Relaxed structures from a DFT study of these cases:
- WF6 adsorbed on a full inhibitor layer of bis(dimethylamino)dimethylsilane (bound by SiMe2(NMe2)2 → SiC4H12N* + C2H6N*; 1.1 per nm²) on bare TiN(100)
- the reaction WF6 → WF5* + F* at a full inhibitor layer of bis(dimethylamino)dimethylsilane (bound by SiMe2(NMe2)2 → SiC4H12N* + C2H6N*; 1.1 per nm²) on bare TiN(100)
- WF6 adsorbed on a full inhibitor layer of bis(dimethylamino)dimethylsilane (bound by SiMe2(NMe2)2 → SiC4H12N* + C2H6N*; 1.1 per nm²), less one molecule per cell, on bare TiN(100)
- the reaction WF6 → WF5* + F* at a full inhibitor layer of bis(dimethylamino)dimethylsilane (bound by SiMe2(NMe2)2 → SiC4H12N* + C2H6N*; 1.1 per nm²), less one molecule per cell, on bare TiN(100)

They can include metastable forms and reference structures, such as a clean host or a free molecule. Learned potentials proposed many of the starting structures, and made any amorphous part.

A slab (C6F6H18N82SiTi80W), relaxed in r2SCAN+rVV10 with the first 80 atoms held:
194
Lattice="13.3585 0 0 0 13.3585 0 0 0 22.5" pbc="T T F"
N 0 0 6
N 6.679 0 6
Ti 4.676 0.668 6
Ti 11.355 0.668 6
N 2.672 1.336 6
N 9.351 1.336 6
Ti 0.668 2.004 6
Ti 7.347 2.004 6
N 5.343 2.672 6
N 12.023 2.672 6
Ti 3.34 3.34 6
Ti 10.019 3.34 6
N 1.336 4.008 6
N 8.015 4.008 6
Ti 6.011 4.676 6
Ti 12.691 4.676 6
N 4.008 5.343 6
N 10.687 5.343 6
Ti 2.004 6.011 6
Ti 8.683 6.011 6
N 0 6.679 6
N 6.679 6.679 6
Ti 4.676 7.347 6
Ti 11.355 7.347 6
N 2.672 8.015 6
N 9.351 8.015 6
Ti 0.668 8.683 6
Ti 7.347 8.683 6
N 5.343 9.351 6
N 12.023 9.351 6
Ti 3.34 10.019 6
Ti 10.019 10.019 6
N 1.336 10.687 6
N 8.015 10.687 6
Ti 6.011 11.355 6
Ti 12.691 11.355 6
N 4.008 12.023 6
N 10.687 12.023 6
Ti 2.004 12.691 6
Ti 8.683 12.691 6
Ti 0 0 8.112
Ti 6.679 0 8.112
N 4.676 0.668 8.112
N 11.355 0.668 8.112
Ti 2.672 1.336 8.112
Ti 9.351 1.336 8.112
N 0.668 2.004 8.112
N 7.347 2.004 8.112
Ti 5.343 2.672 8.112
Ti 12.023 2.672 8.112
N 3.34 3.34 8.112
N 10.019 3.34 8.112
Ti 1.336 4.008 8.112
Ti 8.015 4.008 8.112
N 6.011 4.676 8.112
N 12.691 4.676 8.112
Ti 4.008 5.343 8.112
Ti 10.687 5.343 8.112
N 2.004 6.011 8.112
N 8.683 6.011 8.112
Ti 0 6.679 8.112
Ti 6.679 6.679 8.112
N 4.676 7.347 8.112
N 11.355 7.347 8.112
Ti 2.672 8.015 8.112
Ti 9.351 8.015 8.112
N 0.668 8.683 8.112
N 7.347 8.683 8.112
Ti 5.343 9.351 8.112
Ti 12.023 9.351 8.112
N 3.34 10.019 8.112
N 10.019 10.019 8.112
Ti 1.336 10.687 8.112
Ti 8.015 10.687 8.112
N 6.011 11.355 8.112
N 12.691 11.355 8.112
Ti 4.008 12.023 8.112
Ti 10.687 12.023 8.112
N 2.004 12.691 8.112
N 8.683 12.691 8.112
Ti 11.376 0.64 10.22
Ti 4.692 0.663 10.231
N 2.675 1.331 10.236
N 9.358 1.339 10.239
Ti 0.66 1.991 10.219
Ti 7.329 1.998 10.225
N 5.341 2.669 10.234
N 12.02 2.672 10.24
Ti 3.346 3.337 10.222
Ti 10.02 3.339 10.214
N 1.334 4.007 10.238
N 8.016 4.008 10.233
Ti 6.005 4.671 10.227
Ti 12.69 4.685 10.21
N 10.686 5.344 10.234
N 4.007 5.354 10.235
Ti 2.006 6.016 10.214
Ti 8.684 6.013 10.212
N 0.005 6.686 10.237
N 6.68 6.679 10.235
Ti 4.687 7.372 10.204
Ti 11.362 7.35 10.222
N 2.667 8.019 10.236
N 9.342 8.018 10.238
Ti 0.65 8.709 10.223
Ti 7.308 8.694 10.216
Ti 3.369 10.015 10.228
Ti 10.046 10.018 10.208
N 8.019 10.684 10.233
Ti 6.003 11.349 10.228
N 4.006 12.025 10.235
Ti 1.987 12.676 10.213
Ti 8.678 12.701 10.227
N 6.683 13.352 10.243
N 0.005 -0.001 10.269
N 5.344 9.353 10.254
N 12.024 9.358 10.273
N 1.338 10.684 10.262
N 10.677 12.018 10.251
Ti 12.679 11.386 10.354
Ti 2.608 1.381 12.216
Ti 9.368 1.365 12.227
Ti 12.028 2.682 12.232
Ti 5.361 2.763 12.235
Ti 1.338 4.027 12.226
Ti 8.032 4.013 12.222
Ti 3.986 5.348 12.223
Ti 10.686 5.347 12.227
Ti 0.015 6.669 12.23
Ti 6.677 6.664 12.226
Ti 2.673 8.012 12.228
Ti 9.338 8.002 12.218
Ti 7.998 10.662 12.214
Ti 3.994 11.944 12.234
N 11.339 0.71 12.318
N 4.668 7.319 12.319
N 0.673 8.663 12.338
N 9.991 9.98 12.285
Ti 1.38 10.666 12.339
N 6.016 11.354 12.336
N 2.039 12.7 12.278
Ti 6.796 13.349 12.315
Ti 0.021 0.024 12.433
N 0.681 2.04 12.365
N 7.351 2.021 12.359
N 3.337 3.348 12.381
N 10.024 3.348 12.378
N 6.01 4.684 12.398
N 12.692 4.682 12.377
N 2.004 6.017 12.385
N 8.683 6.009 12.383
N 11.35 7.338 12.388
N 7.349 8.672 12.359
Ti 11.997 9.268 12.365
N 3.342 10.011 12.363
N 12.661 11.375 12.402
Ti 10.623 12.033 12.361
N 8.677 12.693 12.365
Ti 5.35 9.325 12.557
N 4.667 0.681 12.66
F 1.045 10.827 14.346
Si 4.907 0.514 14.39
F 12.155 9.713 14.359
F 10.542 11.525 14.369
W 12.556 11.752 14.441
F 0.584 13.251 14.427
N 5.258 9.136 14.515
N 6.624 0.046 14.618
H 3.153 9.153 14.682
H 3.943 11.533 14.663
H 6.226 11.326 14.83
H 7.378 2.019 14.851
H 5.157 2.995 14.868
H 7.328 9.107 14.911
H 7.935 11.809 15.025
H 8.571 0.719 15.063
C 3.824 12.535 15.105
H 2.764 12.793 15.059
F 11.722 13.352 15.083
H 3.544 2.397 15.238
H 3.93 7.613 15.16
C 4.033 8.716 15.163
C 6.894 12.087 15.228
C 7.533 1.02 15.251
C 4.605 2.136 15.271
C 6.389 8.74 15.326
H 6.471 7.638 15.406
H 4.005 9.031 16.216
H 4.089 12.393 16.159
H 7.389 1.039 16.337
H 4.896 2.046 16.322
F 12.856 11.431 16.302
H 6.774 12.132 16.318
H 6.297 9.119 16.354

A slab (C6F6H18N82SiTi80W), relaxed in r2SCAN+rVV10 with the first 80 atoms held:
194
Lattice="13.3585 0 0 0 13.3585 0 0 0 22.5" pbc="T T F"
N 0 0 6
N 6.679 0 6
Ti 4.676 0.668 6
Ti 11.355 0.668 6
N 2.672 1.336 6
N 9.351 1.336 6
Ti 0.668 2.004 6
Ti 7.347 2.004 6
N 5.343 2.672 6
N 12.023 2.672 6
Ti 3.34 3.34 6
Ti 10.019 3.34 6
N 1.336 4.008 6
N 8.015 4.008 6
Ti 6.011 4.676 6
Ti 12.691 4.676 6
N 4.008 5.343 6
N 10.687 5.343 6
Ti 2.004 6.011 6
Ti 8.683 6.011 6
N 0 6.679 6
N 6.679 6.679 6
Ti 4.676 7.347 6
Ti 11.355 7.347 6
N 2.672 8.015 6
N 9.351 8.015 6
Ti 0.668 8.683 6
Ti 7.347 8.683 6
N 5.343 9.351 6
N 12.023 9.351 6
Ti 3.34 10.019 6
Ti 10.019 10.019 6
N 1.336 10.687 6
N 8.015 10.687 6
Ti 6.011 11.355 6
Ti 12.691 11.355 6
N 4.008 12.023 6
N 10.687 12.023 6
Ti 2.004 12.691 6
Ti 8.683 12.691 6
Ti 0 0 8.112
Ti 6.679 0 8.112
N 4.676 0.668 8.112
N 11.355 0.668 8.112
Ti 2.672 1.336 8.112
Ti 9.351 1.336 8.112
N 0.668 2.004 8.112
N 7.347 2.004 8.112
Ti 5.343 2.672 8.112
Ti 12.023 2.672 8.112
N 3.34 3.34 8.112
N 10.019 3.34 8.112
Ti 1.336 4.008 8.112
Ti 8.015 4.008 8.112
N 6.011 4.676 8.112
N 12.691 4.676 8.112
Ti 4.008 5.343 8.112
Ti 10.687 5.343 8.112
N 2.004 6.011 8.112
N 8.683 6.011 8.112
Ti 0 6.679 8.112
Ti 6.679 6.679 8.112
N 4.676 7.347 8.112
N 11.355 7.347 8.112
Ti 2.672 8.015 8.112
Ti 9.351 8.015 8.112
N 0.668 8.683 8.112
N 7.347 8.683 8.112
Ti 5.343 9.351 8.112
Ti 12.023 9.351 8.112
N 3.34 10.019 8.112
N 10.019 10.019 8.112
Ti 1.336 10.687 8.112
Ti 8.015 10.687 8.112
N 6.011 11.355 8.112
N 12.691 11.355 8.112
Ti 4.008 12.023 8.112
Ti 10.687 12.023 8.112
N 2.004 12.691 8.112
N 8.683 12.691 8.112
Ti 11.374 0.64 10.219
Ti 4.692 0.662 10.241
N 2.675 1.331 10.236
N 9.358 1.339 10.238
Ti 0.661 1.991 10.219
Ti 7.33 1.998 10.225
N 5.34 2.669 10.234
N 12.02 2.672 10.239
Ti 3.346 3.337 10.22
Ti 10.021 3.339 10.214
N 1.334 4.007 10.237
N 8.016 4.007 10.233
Ti 6.006 4.67 10.227
Ti 12.69 4.685 10.21
N 10.686 5.344 10.233
N 4.007 5.354 10.235
Ti 2.006 6.016 10.214
Ti 8.684 6.012 10.212
N 0.005 6.686 10.236
N 6.68 6.679 10.235
Ti 11.362 7.35 10.221
Ti 4.687 7.372 10.204
N 2.667 8.019 10.236
N 9.342 8.018 10.237
Ti 0.65 8.709 10.223
Ti 7.309 8.695 10.216
Ti 3.369 10.016 10.229
Ti 10.046 10.018 10.208
N 8.019 10.684 10.233
Ti 6.003 11.348 10.229
N 4.006 12.024 10.234
Ti 1.988 12.676 10.213
Ti 8.677 12.7 10.226
N 6.683 13.352 10.244
N 0.006 -0.001 10.268
N 5.344 9.353 10.255
N 12.024 9.357 10.272
N 1.337 10.685 10.263
N 10.677 12.018 10.253
Ti 12.678 11.386 10.355
Ti 2.608 1.38 12.216
Ti 9.369 1.364 12.226
Ti 12.028 2.682 12.232
Ti 5.361 2.764 12.234
Ti 1.338 4.027 12.226
Ti 8.033 4.013 12.222
Ti 3.986 5.348 12.223
Ti 10.686 5.347 12.227
Ti 0.015 6.669 12.23
Ti 6.677 6.663 12.226
Ti 2.673 8.012 12.227
Ti 9.337 8.002 12.218
Ti 7.998 10.663 12.214
Ti 3.995 11.943 12.234
N 11.339 0.71 12.316
N 4.667 7.318 12.32
N 0.673 8.663 12.339
N 9.991 9.98 12.284
Ti 1.378 10.667 12.342
N 6.016 11.354 12.336
N 2.038 12.7 12.279
Ti 6.795 13.35 12.316
Ti 0.019 0.027 12.426
N 0.68 2.04 12.365
N 7.352 2.021 12.359
N 3.337 3.348 12.38
N 10.024 3.348 12.378
N 6.01 4.685 12.398
N 12.692 4.682 12.377
N 2.004 6.017 12.385
N 8.683 6.009 12.383
N 11.35 7.338 12.387
N 7.349 8.672 12.36
Ti 11.996 9.267 12.363
N 3.341 10.01 12.363
N 12.663 11.376 12.401
Ti 10.625 12.032 12.368
N 8.677 12.693 12.366
Ti 5.352 9.322 12.56
N 4.668 0.681 12.655
Si 4.902 0.51 14.385
F 12.149 9.709 14.357
F 1.037 10.824 14.351
F 10.529 11.518 14.375
W 12.545 11.746 14.439
F 0.574 13.242 14.424
N 5.265 9.137 14.516
N 6.619 0.052 14.618
H 3.939 11.522 14.645
H 3.16 9.141 14.679
H 6.234 11.33 14.83
H 7.361 2.029 14.851
H 5.133 2.988 14.881
H 7.336 9.11 14.907
H 7.938 11.823 15.034
H 8.56 0.737 15.071
C 3.826 12.521 15.095
H 2.765 12.78 15.061
F 11.713 13.351 15.074
H 3.521 2.378 15.236
H 3.948 7.62 15.193
C 4.042 8.723 15.172
C 6.894 12.095 15.231
C 7.519 1.032 15.253
C 4.584 2.123 15.274
C 6.397 8.762 15.337
H 6.472 7.664 15.453
H 4.104 12.371 16.144
H 4.008 9.062 16.216
H 7.371 1.051 16.339
H 4.868 2.027 16.327
F 12.811 11.421 16.304
H 6.768 12.14 16.32
H 6.31 9.177 16.352

A slab (C6F6H18N82SiTi80W), relaxed in r2SCAN+rVV10 with the first 80 atoms held:
194
Lattice="13.3585 0 0 0 13.3585 0 0 0 22.5" pbc="T T F"
N 0 0 6
N 6.679 0 6
Ti 4.676 0.668 6
Ti 11.355 0.668 6
N 2.672 1.336 6
N 9.351 1.336 6
Ti 0.668 2.004 6
Ti 7.347 2.004 6
N 5.343 2.672 6
N 12.023 2.672 6
Ti 3.34 3.34 6
Ti 10.019 3.34 6
N 1.336 4.008 6
N 8.015 4.008 6
Ti 6.011 4.676 6
Ti 12.691 4.676 6
N 4.008 5.343 6
N 10.687 5.343 6
Ti 2.004 6.011 6
Ti 8.683 6.011 6
N 0 6.679 6
N 6.679 6.679 6
Ti 4.676 7.347 6
Ti 11.355 7.347 6
N 2.672 8.015 6
N 9.351 8.015 6
Ti 0.668 8.683 6
Ti 7.347 8.683 6
N 5.343 9.351 6
N 12.023 9.351 6
Ti 3.34 10.019 6
Ti 10.019 10.019 6
N 1.336 10.687 6
N 8.015 10.687 6
Ti 6.011 11.355 6
Ti 12.691 11.355 6
N 4.008 12.023 6
N 10.687 12.023 6
Ti 2.004 12.691 6
Ti 8.683 12.691 6
Ti 0 0 8.112
Ti 6.679 0 8.112
N 4.676 0.668 8.112
N 11.355 0.668 8.112
Ti 2.672 1.336 8.112
Ti 9.351 1.336 8.112
N 0.668 2.004 8.112
N 7.347 2.004 8.112
Ti 5.343 2.672 8.112
Ti 12.023 2.672 8.112
N 3.34 3.34 8.112
N 10.019 3.34 8.112
Ti 1.336 4.008 8.112
Ti 8.015 4.008 8.112
N 6.011 4.676 8.112
N 12.691 4.676 8.112
Ti 4.008 5.343 8.112
Ti 10.687 5.343 8.112
N 2.004 6.011 8.112
N 8.683 6.011 8.112
Ti 0 6.679 8.112
Ti 6.679 6.679 8.112
N 4.676 7.347 8.112
N 11.355 7.347 8.112
Ti 2.672 8.015 8.112
Ti 9.351 8.015 8.112
N 0.668 8.683 8.112
N 7.347 8.683 8.112
Ti 5.343 9.351 8.112
Ti 12.023 9.351 8.112
N 3.34 10.019 8.112
N 10.019 10.019 8.112
Ti 1.336 10.687 8.112
Ti 8.015 10.687 8.112
N 6.011 11.355 8.112
N 12.691 11.355 8.112
Ti 4.008 12.023 8.112
Ti 10.687 12.023 8.112
N 2.004 12.691 8.112
N 8.683 12.691 8.112
Ti 11.368 0.645 10.212
N 2.675 1.33 10.237
N 9.352 1.331 10.241
Ti 0.664 1.989 10.214
Ti 7.328 1.997 10.242
N 5.342 2.669 10.226
N 12.019 2.668 10.236
Ti 3.352 3.335 10.219
Ti 10.018 3.339 10.216
N 1.334 4.007 10.237
N 8.015 4.008 10.233
Ti 6.003 4.663 10.229
Ti 12.684 4.678 10.212
N 10.685 5.344 10.232
N 4.008 5.356 10.232
Ti 2.006 6.019 10.216
Ti 8.683 6.013 10.217
N 0.005 6.684 10.235
N 6.683 6.685 10.237
Ti 11.362 7.347 10.212
Ti 4.693 7.377 10.202
N 2.67 8.019 10.236
N 9.344 8.019 10.238
Ti 0.661 8.709 10.213
Ti 7.321 8.719 10.209
Ti 3.365 10.015 10.235
Ti 10.021 10.031 10.22
Ti 6.03 11.337 10.229
N 4.012 12.026 10.249
Ti 1.979 12.678 10.207
Ti 8.653 12.678 10.223
Ti 4.694 0.672 10.269
N 12.018 9.347 10.256
N 5.343 9.355 10.256
N 1.345 10.684 10.254
N 8.02 10.685 10.269
Ti 12.709 11.364 10.327
N 10.677 12.025 10.252
N 6.675 13.352 10.263
N 13.357 13.357 10.255
Ti 2.578 1.38 12.214
Ti 9.353 1.376 12.225
Ti 12.036 2.678 12.226
Ti 5.372 2.777 12.246
Ti 1.335 4.04 12.222
Ti 8.04 4.023 12.223
Ti 10.686 5.342 12.225
Ti 3.983 5.356 12.216
Ti 0.013 6.654 12.225
Ti 6.677 6.656 12.225
Ti 2.672 8.016 12.229
Ti 9.337 8.001 12.218
Ti 3.988 11.942 12.225
N 11.344 0.695 12.326
N 4.669 7.319 12.305
N 0.679 8.664 12.333
N 7.343 8.66 12.328
Ti 12.011 9.259 12.341
N 3.365 10.014 12.336
N 10.029 9.988 12.289
N 12.632 11.321 12.283
Ti 10.617 12.057 12.336
N 2.041 12.713 12.313
Ti 6.778 13.314 12.348
N 0.671 2.038 12.354
N 7.351 2.018 12.375
N 3.326 3.35 12.369
N 10.023 3.341 12.386
N 6.014 4.696 12.386
N 12.692 4.677 12.382
N 2.004 6.019 12.386
N 8.688 6.011 12.387
N 11.355 7.334 12.369
Ti 1.308 10.721 12.408
N 6.005 11.35 12.351
N 8.694 12.702 12.365
Ti 0.004 13.321 12.423
Ti 8.022 10.645 12.487
N 4.653 0.692 12.62
Ti 5.36 9.317 12.57
F 8.207 10.538 14.296
W 12.872 11.477 14.305
Si 4.869 0.832 14.35
F 12.162 9.579 14.376
F 10.934 12.032 14.384
F 0.094 0.038 14.489
H 5.577 3.354 14.507
N 5.209 8.999 14.501
F 1.391 10.774 14.483
N 6.447 0.08 14.696
H 3.132 9.302 14.703
H 7.584 1.869 14.831
H 3.668 7.601 14.902
H 7.241 8.633 14.902
C 4.936 2.604 14.993
H 6.187 7.182 14.994
H 5.707 11.453 15
H 3.361 12.285 15.041
H 2.517 0.458 15.05
H 3.931 3.024 15.055
C 3.931 8.667 15.088
H 8.458 0.37 15.228
C 6.256 8.279 15.193
C 7.504 0.9 15.319
C 3.484 13.349 15.268
C 6.31 12.203 15.511
H 7.293 11.771 15.669
H 5.335 2.527 16.011
H 3.944 8.786 16.18
F 12.875 11.484 16.221
H 3.641 0.069 16.348
H 6.16 8.388 16.282
H 7.309 1.053 16.388
H 5.86 12.438 16.483

A slab (C6F6H18N82SiTi80W, net moment 1 μB), relaxed in r2SCAN+rVV10 with the first 80 atoms held:
194
Lattice="13.3585 0 0 0 13.3585 0 0 0 22.5" pbc="T T F"
N 0 0 6
N 6.679 0 6
Ti 4.676 0.668 6
Ti 11.355 0.668 6
N 2.672 1.336 6
N 9.351 1.336 6
Ti 0.668 2.004 6
Ti 7.347 2.004 6
N 5.343 2.672 6
N 12.023 2.672 6
Ti 3.34 3.34 6
Ti 10.019 3.34 6
N 1.336 4.008 6
N 8.015 4.008 6
Ti 6.011 4.676 6
Ti 12.691 4.676 6
N 4.008 5.343 6
N 10.687 5.343 6
Ti 2.004 6.011 6
Ti 8.683 6.011 6
N 0 6.679 6
N 6.679 6.679 6
Ti 4.676 7.347 6
Ti 11.355 7.347 6
N 2.672 8.015 6
N 9.351 8.015 6
Ti 0.668 8.683 6
Ti 7.347 8.683 6
N 5.343 9.351 6
N 12.023 9.351 6
Ti 3.34 10.019 6
Ti 10.019 10.019 6
N 1.336 10.687 6
N 8.015 10.687 6
Ti 6.011 11.355 6
Ti 12.691 11.355 6
N 4.008 12.023 6
N 10.687 12.023 6
Ti 2.004 12.691 6
Ti 8.683 12.691 6
Ti 0 0 8.112
Ti 6.679 0 8.112
N 4.676 0.668 8.112
N 11.355 0.668 8.112
Ti 2.672 1.336 8.112
Ti 9.351 1.336 8.112
N 0.668 2.004 8.112
N 7.347 2.004 8.112
Ti 5.343 2.672 8.112
Ti 12.023 2.672 8.112
N 3.34 3.34 8.112
N 10.019 3.34 8.112
Ti 1.336 4.008 8.112
Ti 8.015 4.008 8.112
N 6.011 4.676 8.112
N 12.691 4.676 8.112
Ti 4.008 5.343 8.112
Ti 10.687 5.343 8.112
N 2.004 6.011 8.112
N 8.683 6.011 8.112
Ti 0 6.679 8.112
Ti 6.679 6.679 8.112
N 4.676 7.347 8.112
N 11.355 7.347 8.112
Ti 2.672 8.015 8.112
Ti 9.351 8.015 8.112
N 0.668 8.683 8.112
N 7.347 8.683 8.112
Ti 5.343 9.351 8.112
Ti 12.023 9.351 8.112
N 3.34 10.019 8.112
N 10.019 10.019 8.112
Ti 1.336 10.687 8.112
Ti 8.015 10.687 8.112
N 6.011 11.355 8.112
N 12.691 11.355 8.112
Ti 4.008 12.023 8.112
Ti 10.687 12.023 8.112
N 2.004 12.691 8.112
N 8.683 12.691 8.112
N 13.356 -0.001 10.248
Ti 11.364 0.645 10.21
N 2.673 1.33 10.235
N 9.351 1.331 10.24
Ti 0.664 1.991 10.217
Ti 7.328 1.995 10.242
N 5.342 2.668 10.226
N 12.018 2.669 10.234
Ti 3.352 3.334 10.219
Ti 10.018 3.34 10.213
N 1.334 4.008 10.235
N 8.015 4.007 10.233
Ti 6.005 4.664 10.229
Ti 12.683 4.68 10.21
N 10.686 5.348 10.235
N 4.008 5.354 10.232
Ti 2.004 6.018 10.214
Ti 8.682 6.013 10.218
N 0.005 6.684 10.235
N 6.683 6.686 10.236
Ti 4.693 7.372 10.201
Ti 11.367 7.356 10.216
N 2.67 8.018 10.236
N 9.345 8.02 10.239
Ti 0.659 8.705 10.21
Ti 7.321 8.721 10.21
Ti 3.363 10.016 10.234
Ti 10.022 10.034 10.215
N 1.346 10.682 10.249
Ti 6.029 11.341 10.229
N 4.011 12.024 10.248
Ti 1.981 12.679 10.212
Ti 8.658 12.675 10.224
Ti 4.69 0.669 10.265
N 12.018 9.35 10.253
N 5.342 9.354 10.255
N 8.02 10.685 10.269
N 10.68 12.025 10.254
N 6.676 13.351 10.265
Ti 12.702 11.352 10.371
Ti 2.587 1.372 12.215
Ti 9.361 1.374 12.224
Ti 12.028 2.683 12.224
Ti 5.369 2.777 12.245
Ti 1.333 4.026 12.221
Ti 8.039 4.019 12.222
Ti 10.686 5.343 12.226
Ti 3.981 5.354 12.216
Ti 0.011 6.662 12.225
Ti 6.678 6.658 12.226
Ti 2.675 8.009 12.229
Ti 9.347 8.003 12.217
Ti 3.981 11.951 12.226
N 11.343 0.692 12.332
N 4.669 7.315 12.301
N 0.676 8.663 12.334
N 7.342 8.66 12.321
N 3.36 10.013 12.344
N 10.03 9.991 12.288
N 6.006 11.351 12.347
N 2.021 12.703 12.327
Ti 6.783 13.314 12.35
Ti 0.007 0.033 12.362
N 0.665 2.031 12.367
N 7.35 2.017 12.375
N 10.022 3.346 12.385
N 3.328 3.35 12.368
N 6.014 4.695 12.386
N 12.69 4.681 12.378
N 2.003 6.015 12.382
N 8.687 6.014 12.385
N 11.351 7.328 12.359
Ti 12.015 9.285 12.36
Ti 1.35 10.679 12.365
N 12.668 11.352 12.354
Ti 10.611 12.051 12.35
N 8.688 12.702 12.364
Ti 8.021 10.642 12.488
N 4.651 0.69 12.621
Ti 5.348 9.326 12.556
F 8.194 10.522 14.295
Si 4.867 0.828 14.352
F 12.089 9.445 14.421
W 12.758 11.367 14.374
F 10.831 12.012 14.405
F 0.02 13.305 14.441
H 5.576 3.348 14.51
N 5.204 8.997 14.491
F 1.328 10.715 14.453
N 6.444 0.076 14.697
H 3.139 9.358 14.733
H 7.584 1.862 14.833
H 6.158 7.148 14.913
H 3.619 7.634 14.856
H 7.229 8.591 14.882
H 2.511 0.455 15.042
C 4.934 2.6 14.996
H 5.703 11.448 14.995
H 3.352 12.282 15.034
H 3.93 3.021 15.057
C 3.921 8.684 15.081
H 8.455 0.362 15.23
C 6.239 8.237 15.156
C 7.502 0.893 15.322
C 3.477 13.345 15.264
C 6.305 12.197 15.509
H 7.287 11.764 15.666
H 5.332 2.522 16.014
H 6.14 8.3 16.248
H 3.953 8.754 16.176
H 3.63 0.064 16.344
F 12.756 11.372 16.272
H 7.305 1.046 16.39
H 5.854 12.43 16.481
